Relaxed structures from a DFT study of these cases:
- an O vacancy with added N near the interface of amorphous Al2O3 on amorphous InGaZnO4
- an O vacancy near the interface of amorphous Al2O3 on amorphous InGaZnO4

They can include metastable forms and reference structures, such as a clean host or a free molecule. Learned potentials proposed many of the starting structures, and made any amorphous part.

A periodic cell (Al52Ga20In20NO157Zn20, charge +3), relaxed in r2SCAN:
270
Lattice="11 0 0 0 11 0 0 0 25.6374" pbc="T T T"
O 0.29 9.954 0.108
Ga 8.378 3.792 0.339
In 2.59 4.021 0.464
Zn 3.576 0.615 0.716
Zn 7.071 0.326 0.854
O 5.813 7.349 0.91
O 1.508 7.786 1.041
In 9.438 9.081 0.981
O 9.004 5.362 1.111
In 3.636 7.641 1.067
Ga 5.702 5.381 1.172
O 3.855 5.517 1.167
In 0.029 6.183 1.201
O 5.786 3.339 1.269
O 3.088 2.287 1.649
O 9.143 2.68 1.633
O 3.349 9.883 1.606
O 0.399 0.965 1.693
Zn 0.048 2.924 1.654
Zn 1.453 9.755 1.789
O 1.002 4.514 2.132
O 8.688 10.656 2.254
O 5.809 0.344 2.375
O 9.627 7.597 2.498
Ga 5.748 2.176 2.628
O 6.384 5.584 2.933
Ga 10.269 0.338 2.996
Zn 8.456 5.866 2.972
O 4.25 7.733 3.118
Ga 2.808 2.079 3.45
O 0.324 9.771 3.414
Zn 8.849 2.925 3.527
In 4.202 9.907 3.546
O 0.998 6.736 3.623
O 7.146 2.14 3.83
O 4.556 2.719 3.949
Ga 1.309 4.898 3.973
Ga 10.698 8.024 3.953
Zn 4.977 4.739 4.062
O 2.84 0.409 4.166
In 7.322 10.976 4.155
O 1.499 3.023 4.269
O 9.38 4.596 4.258
Zn 2.814 7.147 4.263
In 6.017 7.376 4.292
O 10.019 1.446 4.431
O 5.976 9.441 4.484
O 3.169 5.208 4.574
O 7.926 6.931 4.974
Zn 1.503 10.228 5.01
O 2.874 8.872 5.12
O 8.744 10.068 5.405
Ga 5.722 2.47 5.548
Zn 0.122 2.97 5.649
O 6.181 4.275 5.567
O 10.649 8.169 5.749
O 0.859 4.955 5.912
O 6.612 0.947 5.973
In 8.293 5.029 5.964
O 5.028 6.855 6.112
In 9.727 0.552 6.451
In 2.796 4.147 6.456
O 4.155 2.413 6.621
In 8.65 8.265 6.57
Zn 0.287 6.591 6.743
O 0.774 10.784 6.721
In 3.852 8.342 6.913
O 9.742 2.635 7.005
Zn 2.77 0.972 7.066
O 1.525 2.548 7.123
O 4.147 10.452 7.284
Zn 5.673 5.442 7.369
O 9.4 6.353 7.373
O 1.73 7.736 7.607
In 6.375 10.855 7.694
O 7.46 4.448 7.799
O 7.044 8.844 7.795
Ga 0.796 9.345 7.904
O 4.026 4.569 8.101
O 8.462 0.431 8.159
In 8.106 2.572 8.52
Ga 4.439 2.734 8.565
O 6.097 1.894 8.656
In 0.259 3.026 8.729
O 10.121 9.097 8.677
Zn 8.544 5.564 9.013
O 4.204 8.37 9.018
O 3.33 1.212 9.129
Ga 3.888 10.272 9.19
O 5.974 6.147 9.254
O 1.971 9.813 9.329
O 10.945 1.17 9.621
O 9.499 3.856 9.617
Zn 2.292 7.703 9.576
In 6.312 8.18 9.656
O 5.695 10.42 9.832
O 1.696 3.822 9.99
In 9.37 10.945 10.047
Zn 1.65 0.54 10.12
O 8.35 7.077 10.249
Ga 10.007 7.933 10.169
Ga 4.71 5.288 10.26
O 4.585 3.418 10.389
O 0.546 6.998 10.386
Zn 6.152 1.311 10.584
O 8.102 1.572 10.59
O 3.222 6.417 10.712
Ga 2.93 2.959 11.155
In 1.345 5.367 11.444
O 9.805 9.37 11.386
In 9.303 2.98 11.632
O 2.202 1.386 11.731
O 3.377 9.297 11.824
Zn 7.527 6.216 11.937
O 5.904 8.465 11.939
O 5.428 5.906 11.983
Ga 4.242 7.478 11.973
O 5.22 1.211 12.245
O 10.857 4.203 12.333
Zn 5.009 10.306 12.339
O 8.027 4.442 12.38
O 2.819 4.217 12.472
O 10.124 1.239 12.697
Ga 0.944 1.232 13.032
O 8.304 7.641 13.223
Ga 9.816 8.789 13.158
Ga 2.253 8.994 13.274
Zn 4.343 4.86 13.356
O 3.234 7.303 13.509
O 0.547 8.017 13.475
Ga 5.899 2.024 13.712
Ga 6.711 8.395 13.736
O 1.394 10.623 13.8
O 7.742 2.149 13.905
O 6.271 10.147 14.03
O 5.828 3.832 14.056
Al 0.08 4.001 14.056
Al 7.763 4 14.068
O 0.923 2.483 14.354
O 1.178 5.312 14.423
O 9.514 9.832 14.625
In 9.278 0.955 14.723
O 9.486 3.862 14.859
Al 0.733 6.93 14.892
O 7.443 5.501 15.048
O 3.115 9.233 15.086
O 5.681 7.556 15.154
O 4.056 5.644 15.29
Al 3.706 7.501 15.299
O 5.279 1.393 15.387
Al 1.863 10.393 15.504
Al 6.19 10.89 15.62
Al 5.769 5.545 15.745
O 10.217 7.144 15.737
O 2.978 3.283 15.821
Al 2.37 4.966 15.906
Al 1.32 2.368 16.124
Al 8.624 6.389 16.057
O 2.053 6.935 16.065
O 7.826 0.19 16.225
Al 9.775 8.905 16.191
O 2.248 0.873 16.289
O 8.106 8.136 16.277
O 0.497 9.592 16.318
O 10.43 1.704 16.419
Al 4.526 2.704 16.393
O 0.584 4.021 16.546
Al 9.773 3.435 16.693
O 5.674 4.023 16.767
Al 6.425 8.124 16.844
O 5.523 9.74 16.768
O 8.012 2.737 17.207
O 8.871 5.028 17.225
O 6.564 6.314 17.333
O 4.063 7.667 17.291
Al 7.206 4.246 17.602
Al 7.903 1.092 17.723
O 2.544 5.082 17.737
Al 4.146 9.331 17.751
O 2.669 10.156 17.9
O 4.262 1.922 17.963
Al 2.609 6.806 17.988
Al 0.968 9.486 18.015
Al 2.722 0.996 18.136
O 1.45 2.275 18.177
O 10.064 8.922 18.266
Al 1.11 4.179 18.398
O 6.434 0.579 18.595
O 10.189 3.324 18.587
O 1.312 7.874 18.566
O 6.762 8.465 18.649
Al 10.797 1.663 18.826
O 0.093 5.607 18.844
O 9.17 0.706 18.888
Al 7.187 6.712 19.045
O 0.499 10.869 19.044
Al 10.621 7.291 19.107
Al 9.423 4.921 19.163
O 8.904 6.711 19.202
O 7.329 4.705 19.323
Al 5.081 1.497 19.51
O 4.647 9.336 19.541
Al 6.366 10.071 19.541
Al 9.687 10.139 19.554
O 3.378 6.648 19.721
O 3.441 0.723 19.954
O 1.863 4.142 20.227
Al 4.668 7.645 20.311
N 7.988 9.516 20.334
O 5.978 6.495 20.364
O 5.907 2.808 20.467
O 0.436 1.764 20.567
Al 0.887 0.042 20.85
Al 6.109 4.663 20.769
O 5.828 0.247 20.942
O 9.683 4.679 20.921
Al 2.876 5.426 20.879
O 10.86 7.423 20.884
O 2.036 9.595 20.94
Al 3.759 10.242 21.031
O 10.305 10.263 21.217
O 7.884 8.751 21.29
Al 1.301 2.981 21.427
O 4.339 4.642 21.65
Al 6.684 1.718 21.722
Al 10.993 5.719 21.695
Al 1.286 8.12 21.672
O 4.22 8.488 21.783
O 1.801 6.38 21.932
O 8.243 2.469 22.206
O 7.098 4.898 22.321
Al 8.817 4.251 22.399
O 2.669 2.409 22.468
O 1.005 0.306 22.634
O 0.51 4.042 22.572
O 3.872 10.906 22.793
Al 4.126 3.322 22.86
O 5.502 2.163 23.035
Al 10.564 10.244 23.015
O 9.818 5.922 23.057
O 7.247 0.394 23.232
Al 2.465 0.837 23.329
O 0.659 8.706 23.252
O 9.164 9.148 23.398
Al 4.307 8.286 23.499
Al 5.392 0.329 23.647
Al 8.614 1.785 23.848
Al 6.617 5.806 23.756
Al 9.427 7.417 23.831
Al 7.621 9.793 23.77
O 5.78 9.394 23.945
O 5.271 6.897 23.952
O 9.946 0.634 24.206
O 9.315 3.604 24.165
O 7.71 7.159 24.238
Al 0.115 4.014 24.28
O 4.125 3.548 24.61
O 2.989 8.366 24.64
O 2.174 0.633 25.001
Al 1.146 8.437 24.981
O 6.661 4.675 25.137
Al 6.435 8.042 25.131
O 7.495 2.123 25.238
Al 5.716 2.782 25.176
O 1.033 5.223 25.158
O 5.229 0.94 25.305
O 0.586 2.656 25.312
O 10.359 7.614 25.308
Al 0.439 0.83 25.478
O 7.598 9.518 25.581

A periodic cell (Al52Ga20In20NO157Zn20, charge +2, net moment 1 μB), relaxed in r2SCAN:
270
Lattice="11 0 0 0 11 0 0 0 25.6374" pbc="T T T"
O 0.376 9.964 0.176
O 7.617 9.536 0.284
Ga 8.343 3.9 0.407
In 2.645 4.016 0.52
Zn 3.667 0.61 0.631
O 5.792 7.259 0.598
Zn 6.999 0.319 0.655
In 3.711 7.617 0.908
O 1.576 7.775 1.042
In 9.486 9.157 1.047
Ga 5.75 5.386 1.1
O 5.921 3.281 1.189
O 9.038 5.429 1.202
In 0.059 6.228 1.249
O 3.904 5.486 1.28
O 3.438 9.869 1.508
O 3.194 2.249 1.633
O 9.142 2.728 1.613
Zn 0.037 2.967 1.649
O 0.498 1.04 1.75
Zn 1.561 9.672 1.799
O 1.021 4.518 2.186
O 5.878 0.341 2.324
O 8.887 10.664 2.47
Ga 5.843 2.165 2.581
O 9.736 7.643 2.564
O 6.441 5.615 2.88
Zn 8.523 5.922 3.044
O 4.373 7.77 3.013
Ga 10.461 0.351 3.091
Ga 2.913 2.067 3.422
In 4.354 9.927 3.417
Zn 8.894 2.926 3.515
O 0.512 9.784 3.477
O 1.09 6.765 3.656
O 7.21 2.122 3.832
O 4.655 2.735 3.91
Zn 5.049 4.743 3.992
Ga 1.419 4.925 3.981
Ga 10.812 8.07 4.003
O 2.997 0.397 4.125
Zn 2.93 7.188 4.148
In 7.442 10.958 4.119
O 9.419 4.571 4.308
In 6.066 7.381 4.283
O 1.714 3.055 4.355
O 10.163 1.509 4.49
O 6.077 9.446 4.459
O 3.269 5.265 4.575
O 7.977 6.923 4.979
Zn 1.7 10.264 5.034
O 3.012 8.862 5.099
Ga 5.789 2.458 5.506
O 8.809 10.078 5.475
Zn 0.154 2.996 5.603
O 6.225 4.273 5.55
O 10.704 8.169 5.808
O 0.907 4.941 5.899
O 6.683 0.946 5.974
In 8.301 5.015 5.982
O 5.147 6.887 6.149
In 2.851 4.083 6.379
In 9.787 0.577 6.475
O 4.217 2.38 6.612
In 8.682 8.266 6.59
Zn 0.317 6.551 6.737
O 0.839 10.779 6.705
In 3.901 8.333 6.908
O 9.761 2.662 7.025
Zn 2.8 0.972 7.09
O 1.546 2.525 7.113
O 4.176 10.457 7.314
Zn 5.683 5.441 7.387
O 9.424 6.339 7.396
O 1.772 7.702 7.6
In 6.391 10.863 7.688
O 7.447 4.459 7.828
O 7.079 8.858 7.839
Ga 0.805 9.298 7.83
O 4.031 4.556 8.069
O 8.479 0.449 8.167
In 8.103 2.574 8.525
Ga 4.464 2.747 8.557
O 6.106 1.887 8.703
In 0.253 3.018 8.688
O 10.135 9.09 8.651
Zn 8.553 5.556 9.031
O 4.208 8.366 9.027
O 3.338 1.232 9.166
Ga 3.889 10.27 9.21
O 5.95 6.151 9.315
O 1.962 9.811 9.279
O 10.931 1.184 9.636
O 9.498 3.845 9.623
Zn 2.299 7.716 9.563
In 6.298 8.193 9.676
O 5.691 10.423 9.864
O 1.689 3.802 9.952
In 9.367 10.931 10.029
Zn 1.627 0.515 10.099
Ga 9.992 7.928 10.137
Ga 4.683 5.304 10.31
O 8.339 7.069 10.264
O 4.568 3.438 10.398
O 0.54 7.012 10.372
Zn 6.149 1.302 10.637
O 8.102 1.541 10.625
O 3.187 6.441 10.766
Ga 2.906 2.908 11.11
In 1.307 5.341 11.377
O 9.779 9.354 11.369
In 9.31 2.951 11.619
O 2.195 1.333 11.731
O 3.276 9.344 11.732
Zn 7.483 6.202 11.961
Ga 4.189 7.52 12.023
O 5.809 8.519 11.996
O 5.356 5.932 12.057
O 5.209 1.24 12.318
O 10.836 4.199 12.29
O 7.977 4.407 12.343
O 2.753 4.174 12.43
Zn 4.934 10.34 12.383
O 10.182 1.208 12.72
Ga 1.002 1.198 13.097
Ga 9.693 8.753 13.138
Ga 2.043 9.016 13.078
O 8.183 7.64 13.211
Zn 4.256 4.792 13.321
O 0.443 8.019 13.444
O 3.168 7.587 13.589
Ga 5.877 1.995 13.835
Ga 6.623 8.421 13.803
O 7.719 2.16 13.912
O 1.528 10.585 13.917
Al 0.109 4.01 14.006
Al 7.828 3.996 14.05
O 5.766 3.846 14.141
O 6.194 10.174 14.124
O 1.006 2.527 14.323
O 1.137 5.365 14.389
O 9.405 9.808 14.579
In 9.277 0.944 14.688
O 9.519 3.892 14.785
Al 0.624 6.955 14.922
O 7.408 5.462 15.021
O 3.997 5.632 15.2
O 5.595 7.6 15.151
Al 3.676 7.499 15.347
O 5.276 1.348 15.505
Al 5.691 5.186 15.574
O 3.269 9.31 15.637
O 10.069 7.208 15.707
Al 1.865 10.387 15.697
Al 6.217 10.845 15.755
O 2.967 3.312 15.888
Al 2.309 4.988 15.922
O 1.99 6.958 16.044
Al 1.292 2.383 16.131
Al 8.471 6.426 16.136
O 7.907 0.149 16.217
Al 9.603 8.955 16.208
O 2.299 0.953 16.29
O 10.422 1.756 16.29
O 7.928 8.156 16.401
O 0.341 9.665 16.351
Al 4.418 2.585 16.532
O 0.581 4.057 16.529
Al 9.781 3.491 16.64
O 5.61 3.884 16.829
Al 6.163 7.903 16.921
O 8.044 2.812 17.023
O 5.584 9.754 17.026
O 8.91 5.06 17.204
O 4.093 7.558 17.238
O 6.611 6.121 17.282
Al 3.844 9.325 17.419
Al 8.005 1.198 17.622
Al 7.204 4.281 17.555
O 2.488 5.107 17.743
O 2.407 10.223 17.878
Al 2.588 6.818 18.052
Al 0.767 9.508 18.086
O 4.166 1.875 18.166
O 1.338 2.266 18.198
Al 2.601 1.001 18.283
O 9.948 8.976 18.347
O 6.502 0.758 18.376
Al 1.057 4.222 18.428
O 1.231 7.884 18.522
O 10.168 3.378 18.573
O 6.288 8.099 18.756
O 9.18 0.875 18.861
O 0.053 5.649 18.881
Al 10.747 1.763 19.007
Al 6.066 10.027 19.013
Al 7.128 6.553 19.116
Al 10.546 7.329 19.142
Al 9.39 4.934 19.183
O 8.839 6.719 19.223
O 4.308 9.313 19.244
O 7.381 4.616 19.31
O 0.316 10.812 19.264
Al 5.351 1.552 19.465
Al 9.536 10.301 19.625
O 3.409 6.66 19.684
N 7.72 9.777 19.903
O 2.819 0.678 20.097
Al 4.816 7.693 20.073
O 1.833 4.177 20.235
O 5.371 0.096 20.448
O 5.927 6.31 20.405
O 6.112 2.725 20.572
O 0.373 1.827 20.678
Al 1.239 0.164 20.771
Al 2.925 5.448 20.848
Al 6.123 4.604 20.86
O 9.709 4.7 20.941
O 10.812 7.486 20.914
Al 3.785 10.188 20.876
O 7.4 8.951 20.967
O 2.017 9.489 20.97
Al 1.31 3.035 21.476
O 9.72 10.484 21.456
O 4.315 4.518 21.56
O 4.373 8.505 21.633
Al 10.995 5.764 21.695
Al 1.278 8.107 21.708
O 1.793 6.377 21.9
Al 6.825 1.904 22.007
Al 8.161 9.958 22.194
O 7.186 4.861 22.343
O 8.449 2.487 22.406
O 2.665 2.452 22.53
Al 8.912 4.34 22.479
O 1.05 0.253 22.556
O 0.495 4.084 22.629
O 6.993 0.221 22.722
O 3.941 10.95 22.69
Al 4.114 3.399 22.937
O 9.818 5.999 23.065
Al 10.612 10.3 23.096
O 5.661 2.526 23.157
Al 2.529 0.812 23.267
O 0.596 8.725 23.267
Al 4.319 8.025 23.352
O 5.029 6.471 23.547
O 9.087 9.218 23.475
Al 5.427 10.882 23.638
Al 6.58 5.811 23.73
Al 9.364 7.485 23.876
Al 8.935 1.966 24.046
O 5.555 9.176 24.09
O 7.65 7.155 24.208
O 10.136 0.703 24.295
O 9.431 3.724 24.338
Al 0.23 4.077 24.357
O 2.94 8.188 24.499
O 4.097 3.525 24.698
O 2.24 0.612 24.947
Al 5.78 2.731 25.039
Al 1.153 8.394 24.969
O 6.741 4.669 25.126
O 5.303 0.848 25.15
O 7.577 2.024 25.177
O 1.106 5.293 25.23
Al 6.668 8.296 25.154
O 10.354 7.646 25.34
O 0.717 2.7 25.368
Al 0.577 0.844 25.551

A periodic cell (Al52Ga20In20NO157Zn20, charge +3, net moment 2 μB), relaxed in r2SCAN:
270
Lattice="11 0 0 0 11 0 0 0 25.6374" pbc="T T T"
O 0.386 9.982 0.169
O 7.625 9.557 0.277
Ga 8.352 3.943 0.431
In 2.653 4.039 0.536
O 5.791 7.268 0.592
Zn 7.031 0.346 0.688
Zn 3.681 0.628 0.657
In 3.716 7.633 0.94
Ga 5.755 5.399 1.114
O 1.585 7.799 1.065
In 9.492 9.175 1.057
O 5.935 3.309 1.196
O 9.04 5.47 1.218
O 3.911 5.503 1.302
In 0.071 6.25 1.288
O 3.442 9.886 1.52
O 3.207 2.27 1.642
O 9.154 2.755 1.613
Zn 0.05 2.983 1.67
O 0.509 1.053 1.759
Zn 1.565 9.699 1.812
O 1.031 4.534 2.197
O 5.874 0.367 2.324
O 8.873 10.703 2.446
Ga 5.837 2.192 2.588
O 9.735 7.676 2.579
O 6.442 5.638 2.889
O 4.373 7.785 3.028
Ga 10.45 0.371 3.089
Zn 8.523 5.955 3.061
Ga 2.914 2.091 3.43
In 4.35 9.944 3.433
Zn 8.891 2.951 3.516
O 0.502 9.808 3.478
O 1.076 6.779 3.662
O 7.208 2.148 3.832
O 4.652 2.764 3.916
Zn 5.037 4.774 3.997
Ga 1.413 4.939 3.997
Ga 10.809 8.097 4.021
O 3.002 0.423 4.132
In 7.435 10.984 4.117
Zn 2.921 7.204 4.156
O 9.425 4.593 4.308
In 6.072 7.403 4.291
O 1.702 3.069 4.351
O 10.151 1.528 4.482
O 6.077 9.467 4.463
O 3.258 5.283 4.595
O 7.984 6.942 4.983
Zn 1.698 10.297 5.026
O 3 8.884 5.094
O 8.811 10.085 5.45
Ga 5.784 2.485 5.508
Zn 0.151 3.001 5.598
O 6.217 4.3 5.55
O 10.712 8.193 5.828
O 0.898 4.947 5.909
O 6.672 0.967 5.968
In 8.302 5.03 5.98
O 5.139 6.902 6.143
In 2.842 4.108 6.403
In 9.779 0.584 6.458
O 4.212 2.411 6.619
In 8.681 8.288 6.599
Zn 0.303 6.552 6.745
O 0.83 10.799 6.692
In 3.888 8.341 6.902
O 9.755 2.665 7.016
Zn 2.793 0.985 7.08
O 1.544 2.533 7.103
O 4.167 10.47 7.307
Zn 5.683 5.449 7.366
O 9.414 6.35 7.398
O 1.774 7.697 7.582
In 6.37 10.874 7.675
O 7.44 4.454 7.816
O 7.065 8.877 7.832
Ga 0.79 9.288 7.776
O 8.465 0.452 8.144
O 4.032 4.576 8.104
In 8.092 2.572 8.508
Ga 4.454 2.742 8.56
O 10.114 9.084 8.595
O 6.096 1.883 8.694
In 0.238 3.013 8.67
Zn 8.532 5.551 9.022
O 4.192 8.371 9.02
O 3.317 1.235 9.165
O 1.937 9.808 9.246
Ga 3.866 10.274 9.2
O 5.946 6.157 9.292
O 10.905 1.197 9.649
O 9.487 3.848 9.607
Zn 2.274 7.728 9.55
In 6.281 8.196 9.659
O 1.681 3.784 9.928
O 5.659 10.427 9.879
In 9.346 10.926 9.996
Zn 1.596 0.498 10.085
Ga 9.975 7.912 10.071
Ga 4.639 5.297 10.226
O 8.319 7.07 10.244
O 0.517 6.993 10.329
O 4.555 3.426 10.399
Zn 6.139 1.312 10.626
O 8.089 1.536 10.611
O 3.158 6.428 10.736
Ga 2.888 2.881 11.089
In 1.285 5.324 11.335
O 9.785 9.338 11.307
In 9.311 2.946 11.585
O 2.184 1.302 11.722
O 3.247 9.323 11.711
Zn 7.447 6.18 11.919
O 5.333 5.918 12.01
Ga 4.167 7.499 11.993
O 5.784 8.509 11.975
O 5.19 1.231 12.302
O 10.828 4.189 12.28
O 7.98 4.401 12.337
Zn 4.92 10.331 12.307
O 2.707 4.143 12.414
O 10.176 1.219 12.709
Ga 9.685 8.711 13.049
Ga 0.995 1.174 13.088
Ga 2.03 8.997 13.068
Zn 4.234 4.774 13.242
O 8.164 7.621 13.177
O 0.433 7.985 13.421
O 3.158 7.566 13.571
Ga 5.866 1.977 13.812
Ga 6.606 8.419 13.76
O 7.703 2.158 13.916
O 1.488 10.553 13.923
Al 0.11 3.976 13.988
Al 7.85 3.982 14.037
O 5.732 3.828 14.1
O 6.192 10.171 14.102
O 0.987 2.488 14.336
O 1.14 5.319 14.395
O 9.413 9.82 14.458
In 9.278 0.957 14.659
O 9.524 3.865 14.788
Al 0.626 6.912 14.896
O 7.393 5.42 15.042
O 5.59 7.6 15.129
O 3.982 5.603 15.161
Al 3.671 7.461 15.322
O 5.292 1.35 15.502
Al 5.66 5.106 15.48
O 3.203 9.26 15.633
O 10.056 7.185 15.652
Al 1.807 10.354 15.701
Al 6.221 10.841 15.726
O 2.969 3.271 15.896
Al 2.308 4.949 15.911
O 1.984 6.921 16.04
Al 9.582 8.946 16.015
Al 1.284 2.358 16.139
Al 8.46 6.411 16.14
O 7.922 0.121 16.197
O 2.265 0.911 16.3
O 10.392 1.729 16.316
O 7.945 8.176 16.334
O 0.258 9.653 16.39
Al 4.436 2.576 16.533
O 0.579 4.026 16.543
Al 9.777 3.476 16.651
O 5.607 3.908 16.822
Al 6.183 7.913 16.875
O 5.528 9.764 16.994
O 8.029 2.797 17.058
O 8.919 5.048 17.211
O 4.112 7.519 17.23
O 6.68 6.175 17.316
Al 3.797 9.276 17.384
Al 8.057 1.163 17.61
Al 7.204 4.293 17.553
O 2.5 5.071 17.734
O 2.388 10.189 17.885
Al 2.575 6.782 18.025
Al 0.741 9.484 18.122
O 4.217 1.813 18.151
O 1.359 2.255 18.214
Al 2.614 0.975 18.268
O 6.576 0.668 18.406
Al 1.066 4.203 18.432
O 1.237 7.857 18.51
O 10.167 3.356 18.59
O 9.982 8.963 18.575
O 6.458 8.228 18.708
O 9.182 0.844 18.91
O 0.065 5.63 18.892
Al 5.985 9.998 18.923
Al 10.768 1.756 19.028
Al 7.158 6.591 19.089
Al 9.405 4.918 19.207
Al 10.57 7.309 19.199
O 4.29 9.222 19.224
O 7.362 4.619 19.317
O 8.861 6.694 19.274
O 0.361 10.852 19.279
Al 5.396 1.504 19.468
O 3.364 6.625 19.684
Al 9.628 10.32 19.686
O 2.869 0.66 20.09
Al 4.72 7.659 20.111
N 7.735 9.623 20.105
O 1.828 4.164 20.251
O 5.921 6.363 20.345
O 5.39 10.997 20.397
O 6.127 2.69 20.577
O 0.394 1.824 20.702
Al 1.292 0.181 20.782
Al 6.133 4.628 20.828
Al 2.915 5.422 20.862
Al 3.789 10.168 20.882
O 9.734 4.687 20.966
O 10.845 7.455 20.964
O 2.024 9.48 20.975
O 7.493 8.872 21.105
Al 1.312 3.04 21.505
O 4.341 4.527 21.54
O 9.688 10.514 21.498
Al 0.02 5.75 21.736
Al 1.306 8.095 21.743
O 4.37 8.501 21.652
O 1.829 6.366 21.942
Al 6.849 1.962 22.047
O 7.191 4.886 22.32
Al 8.18 10.034 22.341
O 8.474 2.506 22.442
O 2.689 2.468 22.535
Al 8.917 4.36 22.497
O 1.082 0.256 22.562
O 6.964 0.251 22.721
O 0.515 4.094 22.662
O 3.957 10.966 22.677
Al 4.129 3.434 22.949
O 9.822 6.001 23.087
Al 10.663 10.313 23.143
O 5.677 2.574 23.176
Al 2.555 0.834 23.281
O 0.623 8.733 23.286
Al 4.324 8.021 23.38
O 5.036 6.466 23.527
O 9.129 9.233 23.533
Al 6.59 5.82 23.73
Al 5.413 10.896 23.666
Al 9.378 7.48 23.912
Al 8.964 2.003 24.091
O 5.571 9.184 24.082
O 7.652 7.177 24.201
O 10.158 0.727 24.299
O 9.442 3.754 24.367
Al 0.241 4.103 24.389
O 2.954 8.195 24.519
O 4.103 3.555 24.708
O 2.26 0.629 24.956
Al 1.167 8.4 24.995
Al 5.789 2.755 25.054
O 6.758 4.685 25.125
O 5.301 0.872 25.157
O 7.584 2.025 25.187
Al 6.674 8.31 25.169
O 1.115 5.323 25.252
O 0.731 2.719 25.383
O 10.371 7.655 25.363
Al 0.601 0.865 25.568
